Relaxed structures: Ge/In0.1875Al0.1875Ga0.625As0.75P0.25 on GaAs(110)

Each layer is strained to the substrate's lattice, and an alloy is one quasirandom cell.

Bulk In0.1875Al0.1875Ga0.625As0.75P0.25, strained in its (110) plane (3 Al, 12 As, 10 Ga, 3 In and 4 P atoms), relaxed in r2SCAN+rVV10:
32
Lattice="7.9917 0 0 0 11.302 0 0 0 8.0583" pbc="T T T"
P 6.111 9.878 0.915
Ga 7.973 0.012 1.024
As 1.884 4.14 1.01
As 6.109 4.162 1.016
In 3.985 5.624 0.996
Ga 0.016 5.691 0.985
As 1.887 9.788 1.017
In 4.017 11.272 0.994
P 7.983 1.372 3.021
Al 1.913 2.784 3.048
P 0.083 6.958 3.025
In 6.071 8.483 3.01
As 3.998 1.486 3.109
Al 6.074 2.794 3.05
As 3.911 7.077 3.118
Al 1.914 8.432 3.052
Ga 0.008 0.06 5.005
As 1.964 4.249 5.039
As 6.031 4.267 5.025
As 1.957 9.896 5.026
Ga 3.973 0.016 5.058
Ga 3.993 5.636 5.059
Ga 0.008 5.711 5.056
As 6.017 9.979 5.122
As 0.007 1.399 7.042
As 3.989 1.511 6.974
Ga 1.955 2.841 7.026
Ga 6.039 2.848 7.019
P 7.99 7.051 7.043
As 4.012 7.162 6.971
Ga 1.917 8.456 7.02
Ga 6.089 8.496 7.059

A superlattice of the two layers (6 Al, 24 As, 20 Ga, 64 Ge, 6 In and 8 P atoms), relaxed in r2SCAN:
128
Lattice="7.9917 0 0 0 11.302 0 0 0 32.104" pbc="T T T"
Ge 5.993 4.295 0.939
Ge 7.987 5.728 0.94
Ge 1.989 9.908 0.94
Ge 3.994 0.014 1.004
Ge 7.989 0.026 1.002
Ge 1.993 4.306 0.951
Ge 3.996 5.701 1.018
Ge 5.999 9.905 0.961
Ge 7.989 7.167 2.944
Ge -0.001 1.51 2.959
Ge 3.994 1.511 2.951
Ge 1.992 2.932 2.971
Ge 5.997 2.929 2.967
Ge 3.996 7.168 2.977
Ge 1.996 8.577 2.983
Ge 5.993 8.579 3.001
Ge 0 5.738 4.945
Ge 0 0.096 4.963
Ge 3.995 0.101 4.958
Ge 1.998 4.326 4.98
Ge 5.993 4.325 4.977
Ge 3.995 5.741 4.964
Ge 1.998 9.985 4.981
Ge 5.993 9.988 4.992
Ge 0.002 1.506 6.966
Ge 3.996 1.51 6.958
Ge 1.997 2.921 6.982
Ge 5.996 2.92 6.98
Ge 0 7.155 6.954
Ge 3.997 7.159 6.96
Ge 1.998 8.572 6.979
Ge 5.996 8.573 6.984
Ge 0.003 0.101 8.971
Ge 3.996 0.096 8.951
Ge 1.999 4.335 8.98
Ge 5.996 4.334 8.98
Ge 0.002 5.75 8.965
Ge 3.998 5.745 8.953
Ge 1.999 9.984 8.982
Ge 5.997 9.987 8.982
Ge 3.997 1.505 10.946
Ge 3.999 7.152 10.946
Ge 0.006 1.523 10.966
Ge 2.007 2.933 10.989
Ge 5.991 2.925 10.987
Ge 0.002 7.167 10.967
Ge 2.006 8.571 10.985
Ge 5.991 8.57 10.978
Ge 0.002 0.098 12.949
Ge 4.001 0.103 12.943
Ge 1.995 4.366 12.988
Ge 6.004 4.352 12.987
Ge 4.007 5.775 12.961
Ge 7.989 5.767 12.973
Ge 1.993 9.995 12.984
Ge 6.005 9.994 12.969
Ge 3.997 1.516 14.922
Ge 1.962 2.85 14.914
Ge 6.034 2.86 14.934
Ge 1.965 8.516 14.945
Ge 0.003 1.406 15.001
Ge -0.001 7.07 15.043
Ge 4.012 7.188 14.95
Ge 6.043 8.555 14.953
P 6.1 9.842 16.923
As 1.899 4.058 17.035
Ga 0.021 5.619 17.039
In 3.984 5.585 16.968
In 4.014 11.265 16.976
Ga 7.971 11.294 17.01
As 6.098 4.089 17.057
As 1.894 9.755 17.061
In 6.066 8.382 18.994
P 7.983 1.275 19.055
Al 1.918 2.671 19.066
Al 6.071 2.684 19.076
P 0.083 6.863 19.077
As 3.909 6.974 19.137
Al 1.916 8.328 19.065
As 4 1.385 19.153
As 1.963 4.155 21.043
As 6.03 4.177 21.033
As 1.957 9.8 21.034
Ga 0.008 11.264 21.031
Ga 3.991 5.543 21.084
Ga 0.008 5.618 21.094
As 6.02 9.874 21.117
Ga 3.976 11.212 21.089
As 3.99 1.41 23
Ga 1.957 2.744 23.029
Ga 6.035 2.752 23.023
As 4.011 7.064 22.998
Ga 1.919 8.36 23.026
As 0.006 1.305 23.059
P -0.001 6.957 23.069
Ga 6.089 8.398 23.059
P 6.109 9.782 24.97
As 1.886 4.045 25.069
As 6.108 4.069 25.075
In 3.984 5.535 25.09
Ga 0.017 5.595 25.057
As 1.887 9.694 25.075
In 4.016 11.178 25.084
Ga 7.969 11.214 25.091
P 7.98 1.271 27.082
Al 1.909 2.679 27.095
Al 6.076 2.697 27.1
P 0.083 6.864 27.086
Al 1.91 8.34 27.105
In 6.074 8.394 27.067
As 3.999 1.396 27.2
As 3.91 6.995 27.216
As 1.963 4.131 29.076
As 6.027 4.163 29.064
Ga 3.984 5.511 29.128
Ga 0.013 5.607 29.107
As 1.956 9.803 29.068
Ga 3.968 11.211 29.137
Ga 0.007 11.276 29.077
As 6.013 9.884 29.181
P 0 7.026 31.046
As 0.006 1.404 31.075
As 3.985 1.387 31.089
Ga 1.995 2.824 31.137
Ga 5.993 2.818 31.112
As 3.992 7.023 31.067
Ga 1.941 8.424 31.104
Ga 6.045 8.416 31.136
